Relaxed point defects in K2CaCu2Ge2Se6 (C2)

Each is one defect in a periodic cell, named by the atoms that it adds and removes. Nearby atoms may have rearranged, and its site needn't be the most stable one. Unless it was free, the lattice is the bulk crystal's, which may come from another functional.

One Ge vacancy (Ca4Cu8Ge7K8Se24, charge +2), loosely relaxed in r2SCAN:
51
Lattice="0 11.9283 0 -5.7449 5.9642 8.6772 8.0209 5.9642 8.6503" pbc="T T T"
Ca 0.016 4.047 0.073
Cu -0.036 7.882 1.398
Se -0.061 11.766 1.499
Se 1.272 1.853 1.81
Se 1.235 9.796 1.893
Se 1.161 5.927 2.007
K 2.182 3.744 4.276
K -1.234 13.851 4.274
K 2.218 7.931 4.382
K -1.131 9.73 4.389
Se 3.263 5.748 6.527
Se 3.378 13.67 6.603
Se -3.541 9.947 6.739
Se -0.092 11.818 6.699
Se -0.098 15.817 6.702
Se 3.336 9.883 6.779
Se -3.477 13.858 6.813
Se -3.682 5.948 6.921
Se -0.116 7.833 6.854
Cu 4.205 7.754 7.176
Cu 1.083 13.822 7.2
Cu -2.438 7.928 7.338
Ge 1.052 5.838 7.405
Se 6.521 7.826 7.506
Ge 4.574 11.811 7.455
Ge -2.342 11.876 7.454
Ca 4.278 15.668 8.455
Ca 1.092 9.871 8.71
Ca -2.228 15.872 8.668
Cu 4.613 8.484 9.465
Ge 1.24 17.836 9.825
Ge -2.334 11.89 9.881
Ge 4.542 11.963 9.885
Cu -2.189 7.864 10.056
Cu 1.115 13.917 10.064
Se 2.527 7.828 10.441
Se 5.66 13.985 10.489
Se -1.197 9.926 10.629
Se 2.28 11.912 10.613
Se -1.198 13.845 10.583
Se 2.336 15.887 10.604
Se -0.988 17.826 10.648
Se 5.785 10.104 10.7
K 3.372 9.856 13.033
K 3.381 13.915 13.043
K 0.098 19.905 12.974
K -0.037 15.714 13.07
Se 1.082 17.774 15.372
Se 1.043 21.796 15.613
Cu 2.23 19.762 15.961
Ge 2.112 11.828 16.306

One Ge vacancy (Ca4Cu8Ge7K8Se24, charge +4), loosely relaxed in r2SCAN:
51
Lattice="0 11.9283 0 -5.7449 5.9642 8.6772 8.0209 5.9642 8.6503" pbc="T T T"
Cu -0.086 7.138 1.296
Se -0.739 12.303 1.651
Se 0.955 2.178 1.824
Se 1.239 5.488 2.164
K 2.184 7.976 4.207
K -1.184 9.899 4.193
K 2.373 3.66 4.433
K -1.116 14.03 4.432
Se 3.28 5.975 6.495
Se -3.569 10.071 6.544
Se 3.365 9.936 6.628
Se -0.066 7.898 6.697
Se -0.05 11.827 6.72
Se -0.072 15.893 6.73
Se 3.308 13.796 6.807
Se -3.259 13.897 6.987
Se 6.475 7.971 7.133
Cu -2.355 8.146 7.15
Ge 1.08 5.926 7.346
Cu 1.005 13.863 7.327
Ge 4.483 11.849 7.443
Ge -2.249 11.76 7.545
Se -3.501 6.174 7.813
Cu 4.044 7.889 7.77
Cu 7.004 14.252 7.998
Ca 4.288 15.94 8.468
Ca 1.194 9.824 8.634
Se -4.546 14.679 8.828
Ca -1.806 15.761 8.982
Cu -2.598 7.604 9.663
Cu 5.415 7.842 9.814
Ge 1.351 17.871 9.766
Ge 4.527 11.818 9.862
Ge -2.282 11.655 9.964
Se 2.932 7.769 10.111
Cu 1.178 13.842 10.055
Se 5.73 13.905 10.317
Se -1.299 9.545 10.401
Se 2.313 15.841 10.575
Se 5.876 10.066 10.718
Se 2.304 11.821 10.664
Se -0.85 18 10.682
Se -1.066 13.524 10.78
K 3.405 9.678 13.002
K 3.283 13.762 13.136
K 0.059 15.862 13.074
K -0.008 20.103 13.078
Se 0.996 18.127 15.425
Se 0.973 22.25 15.483
Ge 2.05 12.129 16.588
Ca 2.178 16.056 17.182

One Ge vacancy (Ca4Cu8Ge7K8Se24, charge -2), relaxed in r2SCAN:
51
Lattice="0 11.9283 0 -5.7449 5.9642 8.6772 8.0209 5.9642 8.6503" pbc="T T T"
Cu 0.012 7.927 1.327
Se 1.097 1.775 1.579
Se 1.015 10.014 1.616
Se 1.168 5.904 1.906
K -1.217 9.981 4.084
K -1.104 13.76 4.108
K 2.187 3.753 4.178
K 2.19 8.134 4.172
Se 3.351 5.896 6.566
Se -0.025 7.865 6.738
Se -3.433 9.929 6.679
Se 3.421 9.885 6.728
Se -0.005 11.821 6.671
Se -3.416 13.812 6.747
Se 3.426 13.805 6.728
Se -0.073 15.865 6.71
Se -3.618 5.946 7.145
Cu 4.611 7.852 7.221
Cu 1.103 13.866 7.181
Cu -2.337 7.889 7.31
Ge 1.128 5.887 7.41
Ge 4.586 11.844 7.431
Ge -2.273 11.856 7.415
Ca 4.627 15.864 8.55
Ca 1.144 9.843 8.636
Ca -2.342 15.859 8.727
Ge -2.306 11.836 9.853
Ge 4.554 11.855 9.869
Ge 1.153 17.808 9.871
Cu 4.608 7.877 9.977
Cu -2.322 7.843 10.064
Cu 1.164 13.86 10.111
Se 5.911 17.878 10.133
Se 2.297 7.86 10.544
Se -1.133 9.876 10.547
Se 5.696 13.812 10.535
Se 5.71 9.92 10.593
Se 2.284 11.819 10.609
Se -1.156 13.798 10.559
Se 2.355 15.856 10.563
Se -1.069 17.811 10.717
K 0.106 15.667 13.111
K 0.086 20.044 13.102
K 3.486 9.955 13.186
K 3.4 13.737 13.174
Se 1.11 17.827 15.376
Se 1.251 21.949 15.643
Se 1.192 13.705 15.693
Cu 2.26 19.864 15.918
Ca 2.28 15.806 17.304
Ge 2.281 23.823 17.298

One Ge vacancy (Ca4Cu8Ge7K8Se24, charge -4), relaxed in r2SCAN:
51
Lattice="0 11.9283 0 -5.7449 5.9642 8.6772 8.0209 5.9642 8.6503" pbc="T T T"
Cu 0.06 7.869 1.388
Se 1.188 1.875 1.773
Se 1.071 9.911 1.819
Se 1.176 5.83 1.891
K -1.228 9.956 4.105
K -1.075 13.761 4.095
K 2.239 3.771 4.218
K 2.254 8.045 4.167
Se 3.382 5.892 6.606
Se 0.091 7.883 6.723
Se -3.412 9.899 6.704
Se 3.339 9.969 6.682
Se -0.013 11.825 6.682
Se -0.071 15.843 6.727
Se -3.45 13.798 6.76
Se 3.443 13.857 6.805
Se -3.459 5.946 6.868
Cu -2.226 7.885 7.218
Cu 4.528 7.945 7.178
Cu 1.119 13.857 7.196
Ge 1.148 5.862 7.412
Ge -2.289 11.852 7.416
Ge 4.582 11.859 7.437
Ca 1.146 9.854 8.636
Ca 4.773 15.941 8.593
Ca -2.493 15.943 8.691
Ge -2.299 11.854 9.851
Ge 4.566 11.851 9.87
Ge 1.126 17.785 9.869
Cu 4.51 7.872 10.066
Cu -2.259 7.957 10.093
Cu 1.158 13.845 10.095
Se 5.756 17.871 10.398
Se 5.729 13.791 10.532
Se -1.164 13.853 10.488
Se 2.349 15.837 10.543
Se 2.196 7.873 10.555
Se 5.689 9.893 10.566
Se -1.049 9.962 10.589
Se 2.291 11.814 10.603
Se -1.11 17.827 10.673
K 0.056 15.708 13.067
K 0.024 19.951 13.109
K 3.497 9.947 13.172
K 3.367 13.76 13.172
Se 1.109 17.765 15.405
Se 1.191 21.856 15.436
Se 1.088 13.808 15.505
Cu 2.213 19.82 15.883
Ge 2.282 11.905 17.281
Ca 2.282 15.657 17.307

One Ge vacancy (Ca4Cu8Ge7K8Se24, charge +1, atomic moments summing to 0.7 μB), loosely relaxed in r2SCAN:
51
Lattice="0 11.9283 0 -5.7449 5.9642 8.6772 8.0209 5.9642 8.6503" pbc="T T T"
Cu -0.27 7.42 1.35
Se 0.192 11.692 1.613
Se 1.036 9.322 1.662
Se 1.263 2.144 1.763
Se 1.241 5.771 2.035
K -1.13 13.831 4.186
K 2.276 3.717 4.326
K 2.251 7.897 4.316
K -1.103 9.727 4.279
Se 3.257 5.735 6.571
Se 3.372 9.869 6.74
Se -3.509 9.976 6.679
Se -0.07 11.808 6.656
Se 3.367 13.697 6.671
Se -3.438 13.859 6.748
Se -0.109 7.826 6.793
Se -0.141 15.809 6.75
Se -3.677 5.987 6.913
Cu 4.276 7.733 7.126
Cu 1.059 13.825 7.233
Cu -2.423 7.967 7.338
Ge 1.024 5.833 7.405
Ge -2.317 11.89 7.426
Se 6.579 7.825 7.481
Ge 4.561 11.817 7.479
Ca 4.339 15.692 8.501
Ca 1.087 9.839 8.65
Ca -5.726 10.032 8.692
Ca -2.356 15.909 8.719
Cu 4.561 8.485 9.426
Ge 1.165 17.854 9.829
Ge -2.266 11.911 9.864
Ge 4.456 11.891 9.908
Cu -2.194 8.077 10.11
Cu 1.142 13.903 10.096
Se 2.493 7.824 10.429
Se 2.201 11.848 10.613
Se -1.172 13.897 10.55
Se 5.529 13.894 10.56
Se 2.31 15.909 10.606
Se -1.078 17.955 10.644
Se -1.028 10.057 10.663
Se 5.76 10.064 10.677
K -0.059 15.843 13.024
K 0.117 19.995 13.012
K 3.416 9.876 13.071
K 3.236 13.887 13.112
Se 1.08 17.88 15.42
Se 1.075 21.881 15.65
Cu 2.289 19.865 16.051
Ge 2.177 11.85 16.517

One Ge vacancy (Ca4Cu8Ge7K8Se24, charge +3, atomic moments summing to 0.8 μB), loosely relaxed in r2SCAN:
51
Lattice="0 11.9283 0 -5.7449 5.9642 8.6772 8.0209 5.9642 8.6503" pbc="T T T"
Cu -0.072 7.199 1.293
Se -0.743 12.193 1.6
Se 0.985 1.956 1.932
Se 1.243 5.569 2.205
K 2.221 7.992 4.234
K -1.184 9.882 4.238
K 2.365 3.634 4.415
K -1.134 14.01 4.42
Se 3.301 5.944 6.482
Se 3.361 9.932 6.643
Se -3.592 10.134 6.557
Se -0.054 7.901 6.693
Se -0.084 11.858 6.749
Se -0.05 15.89 6.727
Se 3.344 13.768 6.809
Se -3.271 13.974 6.987
Se 6.485 8 7.187
Cu -2.329 8.252 7.22
Ge 1.103 5.926 7.345
Cu 1.046 13.863 7.329
Se -3.542 6.211 7.538
Ge 4.505 11.817 7.466
Ge -2.296 11.829 7.567
Cu 4.039 7.862 7.748
Cu 6.999 14.235 7.958
Ca 4.278 15.925 8.464
Ca 1.184 9.833 8.646
Ca 8.001 10.016 8.647
Se -4.586 14.761 8.804
Ca -1.879 15.895 8.916
Cu -2.618 7.505 9.641
Cu 5.468 7.863 9.757
Ge 1.331 17.861 9.777
Ge 4.524 11.832 9.886
Ge -2.291 11.674 9.981
Se 2.946 7.744 10.086
Cu 1.156 13.843 10.103
Se -1.326 9.534 10.341
Se 5.732 13.919 10.314
Se 2.326 15.846 10.587
Se 5.852 10.064 10.746
Se 2.298 11.827 10.696
Se -1.12 13.624 10.704
Se -0.867 17.977 10.727
K 3.387 9.692 13.002
K 3.378 13.76 13.149
K 0.067 15.821 13.089
K -0.025 20.054 13.069
Se 0.926 22.229 15.437
Se 1.029 18.069 15.482
Ge 2.068 12.102 16.515

One Ge vacancy (Ca4Cu8Ge7K8Se24, charge -1, atomic moments summing to 0.8 μB), relaxed in r2SCAN:
51
Lattice="0 11.9283 0 -5.7449 5.9642 8.6772 8.0209 5.9642 8.6503" pbc="T T T"
Cu -0.018 7.933 1.318
Se 1.104 1.732 1.614
Se 1.017 10.008 1.584
Se 1.158 5.919 1.89
K -1.23 9.974 4.108
K -1.108 13.769 4.125
K 2.174 3.776 4.186
K 2.189 8.134 4.192
Se 3.343 5.913 6.563
Se -0.042 7.862 6.741
Se -3.454 9.931 6.685
Se 3.45 9.881 6.742
Se -0.004 11.821 6.671
Se -3.376 13.821 6.739
Se 3.429 13.806 6.718
Se -0.062 15.866 6.708
Se -3.627 5.936 7.157
Cu 4.624 7.844 7.238
Cu 1.109 13.863 7.182
Cu -2.354 7.893 7.313
Ge 1.119 5.893 7.408
Ge -2.268 11.849 7.409
Ge 4.59 11.86 7.439
Ca 1.142 9.844 8.634
Ca 4.571 15.876 8.561
Ca -2.29 15.863 8.722
Ge -2.309 11.849 9.84
Ge 4.548 11.852 9.871
Ge 1.163 17.817 9.864
Cu -2.339 7.816 10.044
Cu 4.622 7.875 9.967
Cu 1.161 13.852 10.111
Se 5.934 17.874 10.118
Se 2.311 7.861 10.539
Se -1.173 9.863 10.527
Se 5.674 13.819 10.541
Se 5.72 9.922 10.585
Se 2.283 11.815 10.608
Se -1.158 13.795 10.572
Se 2.336 15.858 10.567
Se -1.058 17.822 10.719
K 0.104 15.689 13.101
K 0.078 20.052 13.083
K 3.493 9.955 13.17
K 3.405 13.744 13.153
Se 1.124 17.861 15.392
Se 1.181 13.668 15.658
Se 1.258 21.927 15.688
Cu 2.32 19.871 15.964
Ca 2.272 15.786 17.299
Ge 2.28 23.807 17.285

One Ge vacancy (Ca4Cu8Ge7K8Se24, charge -3, atomic moments summing to 0.7 μB), relaxed in r2SCAN:
51
Lattice="0 11.9283 0 -5.7449 5.9642 8.6772 8.0209 5.9642 8.6503" pbc="T T T"
Cu 0.046 7.89 1.361
Se 1.14 1.832 1.679
Se 1.044 9.959 1.719
Se 1.179 5.855 1.901
K -1.225 9.972 4.087
K -1.103 13.753 4.099
K 2.2 3.753 4.188
K 2.223 8.093 4.167
Se 3.359 5.883 6.571
Se 0.034 7.875 6.727
Se -3.424 9.913 6.687
Se 3.38 9.925 6.708
Se -0.01 11.824 6.675
Se -0.077 15.854 6.721
Se -3.427 13.808 6.757
Se 3.434 13.832 6.752
Se -3.539 5.953 7.03
Cu 4.562 7.887 7.2
Cu 1.112 13.864 7.178
Cu -2.277 7.892 7.284
Ge 1.137 5.874 7.407
Ge -2.282 11.852 7.412
Ge 4.581 11.854 7.43
Ca 1.143 9.849 8.635
Ca 4.696 15.901 8.557
Ca -2.412 15.898 8.719
Ge -2.298 11.846 9.849
Ge 4.562 11.853 9.867
Ge 1.137 17.794 9.868
Cu 4.554 7.894 9.989
Cu -2.289 7.88 10.085
Cu 1.159 13.854 10.11
Se 5.823 17.889 10.245
Se 2.244 7.866 10.545
Se -1.161 13.826 10.532
Se 5.717 13.802 10.526
Se -1.097 9.914 10.563
Se 5.703 9.912 10.583
Se 2.29 11.819 10.606
Se 2.354 15.846 10.55
Se -1.084 17.806 10.709
K 0.083 15.675 13.097
K 0.067 20.008 13.105
K 3.502 9.96 13.188
K 3.384 13.744 13.182
Se 1.109 17.802 15.391
Se 1.229 21.897 15.54
Se 1.134 13.764 15.604
Cu 2.248 19.844 15.921
Ge 2.279 11.914 17.302
Ca 2.279 15.739 17.303

One Se vacancy (Ca4Cu8Ge8K8Se23, charge +2), loosely relaxed in r2SCAN:
51
Lattice="0 11.9283 0 -5.7449 5.9642 8.6772 8.0209 5.9642 8.6503" pbc="T T T"
Ge -0.299 11.382 1.036
Cu 0.028 7.714 1.469
Se 1.138 9.804 1.916
Se 1.22 5.752 1.988
K 2.375 3.836 4.362
K 2.265 7.882 4.373
K -1.151 9.732 4.405
K -1.268 13.924 4.4
Se -3.48 5.873 6.72
Se 3.397 5.911 6.743
Se 3.393 9.934 6.696
Se -0.062 11.858 6.686
Se -0.053 15.927 6.684
Se -3.543 9.947 6.753
Se 3.354 13.834 6.801
Se -3.474 13.839 6.867
Cu -2.426 7.924 7.123
Se -0.053 7.911 7.051
Cu 1.03 13.888 7.249
Cu 4.524 7.935 7.273
Ge 4.527 11.883 7.435
Ge 1.148 5.868 7.507
Ge -2.306 11.857 7.459
Ca 1.237 10.027 8.716
Ca -2.241 15.847 8.683
Ca 4.432 15.801 8.687
Cu -1.081 7.984 9.304
Ge -2.265 11.843 9.872
Ge 4.589 11.836 9.869
Ge 1.148 17.772 9.923
Cu 4.567 7.871 10.009
Cu 1.141 13.816 10.096
Se 5.763 9.857 10.542
Se 5.738 13.796 10.526
Se 2.28 7.835 10.551
Se -1.065 9.957 10.628
Se -1.18 13.83 10.566
Se 2.278 15.83 10.647
Se -1.133 17.899 10.593
Se 2.363 11.859 10.696
Se 5.677 17.768 10.678
K 3.38 9.766 13.015
K 3.419 13.946 12.991
K -0.06 15.802 12.97
K -0.056 19.956 12.998
Se 1.013 17.921 15.264
Se 1.107 13.917 15.531
Se 1.087 21.88 15.611
Ge 2.302 11.975 16.047
Cu 2.237 19.827 15.959
Ca 2.159 16.139 17.185

One Se vacancy (Ca4Cu8Ge8K8Se23, charge -2), loosely relaxed in r2SCAN:
51
Lattice="0 11.9283 0 -5.7449 5.9642 8.6772 8.0209 5.9642 8.6503" pbc="T T T"
Ca -0.044 3.934 0.156
Ge 0.056 11.387 1.524
Se 1.155 1.917 1.819
Se 1.327 5.875 1.989
K -1.493 9.694 4.199
K -1.091 13.911 4.192
K 2.365 3.753 4.284
K 2.167 8.122 4.302
Se 3.362 5.958 6.625
Se -0.058 11.776 6.589
Se -0.034 15.858 6.658
Se -3.568 5.828 6.811
Se -0.073 7.828 6.788
Se -3.533 9.885 6.778
Se 3.455 10.014 6.806
Se 3.416 13.869 6.875
Se -3.535 13.751 7.032
Cu 1.075 13.8 7.174
Cu -2.407 7.85 7.283
Cu 4.52 7.953 7.313
Ge 1.132 5.88 7.433
Ge -2.265 11.782 7.477
Ge 4.576 11.951 7.796
Ca 1.183 9.861 8.619
Ca -2.211 15.849 8.584
Ca 4.745 15.986 8.58
Cu -4.882 13.464 8.988
Se 7.034 14.668 9.79
Ge -2.187 11.74 9.916
Ge 1.155 17.72 9.879
Cu -2.296 7.836 10.107
Cu 4.528 7.979 10.081
Cu 1.116 13.795 10.178
Ge 4.603 12.211 10.308
Se 2.208 7.812 10.542
Se -1.013 9.803 10.585
Se 5.665 9.979 10.614
Se 2.165 11.727 10.604
Se -1.219 13.833 10.565
Se 2.362 15.772 10.556
Se -1.131 17.712 10.625
Se 5.658 17.9 10.627
K 3.451 9.701 13.015
K -0.079 19.761 13.048
K 3.149 13.632 13.1
K 0.061 15.784 13.121
Se 0.946 22.186 14.966
Se 1.035 17.877 15.483
Se 1.126 13.884 15.653
Cu 1.416 20.167 16.065
Ge 2.179 11.821 16.358

One Se vacancy (Ca4Cu8Ge8K8Se23, charge +1, atomic moments summing to 0.6 μB), relaxed in r2SCAN:
51
Lattice="0 11.9283 0 -5.7449 5.9642 8.6772 8.0209 5.9642 8.6503" pbc="T T T"
Cu 0.012 7.771 1.423
Ge 0.001 11.906 1.382
Se 1.194 5.782 1.942
Se 1.107 9.844 1.903
K 2.32 3.822 4.333
K 2.256 7.943 4.315
K -1.174 9.75 4.361
K -1.271 13.91 4.382
Se 3.382 5.916 6.69
Se -3.548 9.93 6.738
Se 3.387 9.939 6.696
Se -0.069 11.839 6.673
Se -0.073 15.901 6.709
Se -3.539 5.843 6.762
Se -3.483 13.828 6.849
Se 3.368 13.852 6.813
Se -0.086 7.886 7.041
Cu -2.47 7.886 7.132
Cu 1.037 13.867 7.235
Cu 4.523 7.931 7.279
Ge -2.32 11.849 7.442
Ge 4.532 11.885 7.431
Ge 1.146 5.854 7.484
Ca 7.891 10.057 8.509
Ca 1.211 10.005 8.697
Ca -2.316 15.853 8.704
Ca 4.574 15.859 8.663
Cu -1.099 7.93 9.297
Ge -2.28 11.832 9.854
Ge 4.582 11.845 9.864
Ge 1.175 17.753 9.903
Cu 4.586 7.843 10.092
Cu 1.145 13.818 10.082
Se 2.267 7.844 10.521
Se -1.175 13.814 10.542
Se 5.726 13.803 10.536
Se -1.107 9.921 10.605
Se 5.752 9.874 10.555
Se 2.331 15.814 10.604
Se -1.097 17.854 10.604
Se 2.345 11.844 10.669
Se 5.713 17.784 10.686
K 3.39 9.786 13.016
K 3.379 13.877 13.027
K -0.024 15.758 12.982
K -0.034 19.932 12.986
Se 1.033 17.894 15.296
Se 1.103 13.851 15.52
Se 1.091 21.881 15.461
Cu 2.217 19.86 15.956
Ge 2.25 11.893 16.236

One Se vacancy (Ca4Cu8Ge8K8Se23, charge -1, atomic moments summing to 0.7 μB), relaxed in r2SCAN:
51
Lattice="0 11.9283 0 -5.7449 5.9642 8.6772 8.0209 5.9642 8.6503" pbc="T T T"
Ca -0.055 3.883 0.14
Se -0.771 8.875 1.234
Ge -0.12 11.492 1.356
Se 1.135 1.789 1.87
Se 1.305 5.776 1.998
K -1.156 13.938 4.247
K 2.381 3.718 4.315
K 2.159 8.035 4.29
K -1.448 9.804 4.277
Se 3.366 5.935 6.647
Se -0.055 11.798 6.621
Se -0.019 15.857 6.664
Se -3.573 5.82 6.808
Se -0.067 7.844 6.788
Se -3.533 9.869 6.8
Se 3.45 9.988 6.774
Se 3.43 13.853 6.862
Se -3.541 13.735 7.049
Cu 1.096 13.81 7.21
Cu -2.396 7.834 7.269
Cu 4.516 7.936 7.283
Ge 1.125 5.89 7.425
Ge -2.267 11.769 7.499
Ge 4.559 11.919 7.754
Ca 1.195 9.875 8.632
Ca -2.179 15.816 8.585
Ca 4.696 15.941 8.588
Cu -4.842 13.412 9.039
Ge -2.199 11.697 9.929
Ge 1.152 17.735 9.863
Cu -2.327 7.806 10.109
Cu 4.511 8.071 10.065
Ge 4.613 12.229 10.222
Cu 1.11 13.788 10.159
Se 2.34 15.776 10.539
Se 2.204 7.822 10.552
Se -1.028 9.753 10.582
Se 5.684 10.03 10.631
Se 2.215 11.754 10.628
Se -1.224 13.784 10.578
Se -1.13 17.702 10.618
Se 5.582 17.948 10.593
K 3.436 9.716 13.02
K 3.238 13.71 13.064
K 0.059 15.809 13.092
K -0.06 19.724 13.056
Se 0.908 22.149 14.974
Se 1.115 13.904 15.565
Se 1.058 17.914 15.552
Ge 2.15 11.849 16.225
Cu 1.456 20.195 16.171

One interstitial Ca atom (Ca5Cu8Ge8K8Se24, charge +2), relaxed in r2SCAN:
53
Lattice="0 11.9283 0 -5.7449 5.9642 8.6772 8.0209 5.9642 8.6503" pbc="T T T"
Ge -0.01 11.881 1.063
Cu 0.034 7.882 1.335
Se 1.141 1.9 1.76
Se 1.133 9.932 1.775
Se 1.101 5.88 2.024
K 2.092 3.712 4.306
K 2.069 8.118 4.34
K -1.139 9.944 4.333
K -1.146 13.841 4.327
Se 3.432 5.881 6.503
Se -3.387 5.889 6.626
Se -0.064 15.918 6.711
Se 0.001 7.93 6.827
Se 3.412 9.889 6.8
Se 3.405 13.814 6.767
Se -3.413 9.933 6.875
Se -0.025 11.905 6.883
Se -3.436 13.83 6.894
Cu 4.616 7.874 7.048
Cu -2.303 7.888 7.318
Cu 1.102 13.946 7.301
Ge 1.142 5.926 7.356
Ge 4.516 11.865 7.517
Ge -2.28 11.885 7.596
Ca 4.593 15.849 8.55
Ca -2.259 15.877 8.677
Ca 1.146 9.884 8.759
Ge 1.215 17.821 9.788
Ge 4.596 11.896 9.948
Cu 4.627 7.968 10.006
Ge -2.385 11.878 10.028
Cu -2.259 7.93 10.123
Cu 1.108 13.823 10.267
Se 5.759 17.86 10.435
Se 2.325 7.839 10.545
Se 5.747 13.891 10.485
Se 2.312 15.839 10.493
Se -1.067 17.85 10.489
Se 5.793 9.946 10.576
Se -1.139 9.975 10.825
Se 2.305 11.837 10.807
Se -1.192 13.796 10.883
K 3.641 9.673 12.991
Ca -0.003 11.898 12.985
K 3.659 14.085 12.964
K -0.01 16.053 12.993
K -0.013 19.685 12.991
Se 1.174 13.796 15.108
Se 1.13 21.906 15.152
Se 1.052 17.849 15.49
Cu 2.237 19.858 15.861
Ge 2.375 11.879 15.957
Ca 2.249 15.871 17.292

One interstitial Cu atom (Ca4Cu9Ge8K8Se24, charge +1), relaxed in r2SCAN:
53
Lattice="0 11.9283 0 -5.7449 5.9642 8.6772 8.0209 5.9642 8.6503" pbc="T T T"
Ge -0.043 11.904 1.21
Cu -0.002 7.927 1.415
Se 1.125 1.928 1.878
Se 1.178 5.934 1.953
Se 1.098 9.96 1.977
K 2.288 3.857 4.313
K 2.285 8.006 4.324
K -1.22 9.812 4.312
K -1.14 13.884 4.335
Se 3.412 5.919 6.669
Se -3.501 5.959 6.693
Se -3.485 9.946 6.725
Se 3.401 9.949 6.735
Se -0.047 11.808 6.677
Se -0.01 7.921 6.753
Se -3.451 13.84 6.818
Se 3.479 13.853 6.776
Se -0.069 15.908 6.83
Cu 1.174 13.744 7.15
Cu 4.552 7.936 7.229
Cu -2.325 7.949 7.256
Ge 1.167 5.992 7.425
Ge -2.302 11.867 7.44
Ge 4.594 11.869 7.453
Ca 4.613 15.881 8.629
Ca -5.721 9.916 8.664
Ca 1.146 9.892 8.67
Ca -2.551 15.951 8.662
Cu 0.358 15.209 9.009
Ge 4.642 11.836 9.88
Ge -2.327 11.858 9.854
Ge 1.132 17.896 9.85
Cu -2.303 7.921 10.079
Cu 4.6 7.946 10.076
Cu 1.15 13.408 10.267
Se 5.698 13.849 10.531
Se -1.168 13.87 10.517
Se 2.212 15.808 10.457
Se 2.291 7.885 10.576
Se -1.142 9.936 10.582
Se 5.825 9.913 10.579
Se -1.131 17.837 10.583
Se 5.715 17.845 10.6
Se 2.438 11.627 10.765
K 3.41 13.934 12.98
K -0.021 15.837 13.01
K -0.005 19.924 12.996
K 3.533 9.731 13.074
Se 1.123 13.874 15.446
Se 1.104 17.845 15.379
Se 1.121 21.879 15.392
Cu 2.241 19.859 15.936
Ge 2.261 11.908 16.108

One interstitial Cu atom (Ca4Cu9Ge8K8Se24, charge -1), loosely relaxed in r2SCAN:
53
Lattice="0 11.9283 0 -5.7449 5.9642 8.6772 8.0209 5.9642 8.6503" pbc="T T T"
Ge 0.05 11.898 1.194
Cu -0.222 8.085 1.496
Se 1.211 1.931 1.823
Se 1.205 9.934 1.875
Se 0.571 5.884 2.042
K 2.346 3.938 4.203
K 2.135 7.861 4.253
K -1.08 13.862 4.341
K -1.213 9.808 4.374
Se -0.008 15.973 6.528
Se -3.487 5.871 6.66
Se 3.412 5.933 6.662
Se 3.394 9.956 6.667
Se -0.08 11.833 6.688
Se 0.008 7.894 6.841
Se -3.448 9.895 6.853
Se -3.432 13.77 6.881
Se 3.238 13.845 6.958
Cu 4.541 7.953 7.204
Cu -2.32 7.858 7.272
Ge 1.149 5.897 7.426
Ge 4.52 11.899 7.473
Cu 0.812 13.899 7.623
Ge -2.203 11.732 7.788
Ca 7.975 9.933 8.639
Ca -2.199 15.917 8.561
Ca 4.583 15.903 8.615
Ca 1.171 9.968 8.653
Cu -4.15 12.92 8.963
Se -0.447 14.018 9.843
Ge 4.615 11.797 9.911
Cu 1.899 14.031 9.949
Ge 1.172 17.835 9.874
Cu 4.558 7.815 10.057
Cu -2.206 7.869 10.058
Ge -2.031 12.123 10.349
Se 2.259 7.912 10.492
Se -1.006 9.837 10.547
Se 5.728 9.795 10.557
Se 5.513 13.905 10.574
Se -1.106 17.78 10.617
Se 5.814 17.802 10.597
Se 2.401 11.819 10.707
Se 2.578 16.135 10.754
K -0.044 15.62 12.834
K 3.453 9.712 13.012
K -0.098 19.873 13.004
K 3.401 13.928 13.08
Se 1 17.833 15.296
Se 1.122 13.84 15.439
Se 1.106 21.849 15.382
Cu 2.184 19.806 15.952
Ge 2.282 11.868 16.096

One interstitial Cu atom (Ca4Cu9Ge8K8Se24, charge -3), loosely relaxed in r2SCAN:
53
Lattice="0 11.9283 0 -5.7449 5.9642 8.6772 8.0209 5.9642 8.6503" pbc="T T T"
Cu 0.069 7.737 1.184
Ge -0.061 11.833 1.235
Se 0.901 1.971 1.877
Se 1.003 9.821 1.9
Se 1.254 5.837 2.004
K 2.298 3.761 4.317
K 2.306 8.01 4.302
K -1.215 9.75 4.334
Cu 2.306 11.607 4.418
K -1.252 13.864 4.492
Se 0.667 11.717 6
Se 3.411 5.835 6.588
Se 0.002 7.761 6.731
Se -3.553 9.92 6.691
Se -3.407 5.88 6.811
Se 3.592 9.772 6.76
Se 3.665 13.876 6.753
Se -0.004 15.768 6.866
Cu 1.288 13.796 6.957
Cu -2.32 7.969 7.216
Ge -2.229 12.014 7.165
Se -3.715 14.008 7.177
Cu 4.661 7.723 7.314
Ge 4.642 11.81 7.386
Ge 1.202 5.829 7.606
Ca 1.126 9.908 8.434
Ca -5.687 9.978 8.65
Ca 4.57 15.913 8.635
Ca -2.242 15.944 8.951
Ge -2.293 11.801 9.656
Ge 4.591 11.848 9.816
Cu 4.761 7.984 10.027
Cu 1.224 13.883 10.099
Ge 1.032 17.862 10.092
Se 2.437 7.971 10.333
Cu -2.467 7.824 10.408
Se -1.153 9.786 10.423
Se 5.773 13.812 10.412
Se 2.316 11.809 10.536
Se 5.851 10.001 10.63
Se -1.1 13.724 10.569
Se 2.445 15.847 10.591
Se 5.705 17.816 10.615
Se -1.861 17.718 11.462
K 0.103 19.862 12.834
K 3.457 9.76 13.015
K 3.485 13.857 12.962
K 0.091 15.705 12.957
Se 1.139 17.808 15.307
Se 0.999 21.992 15.273
Se 1.215 13.843 15.484
Cu 1.972 19.94 15.925
Ge 2.318 11.857 16.132
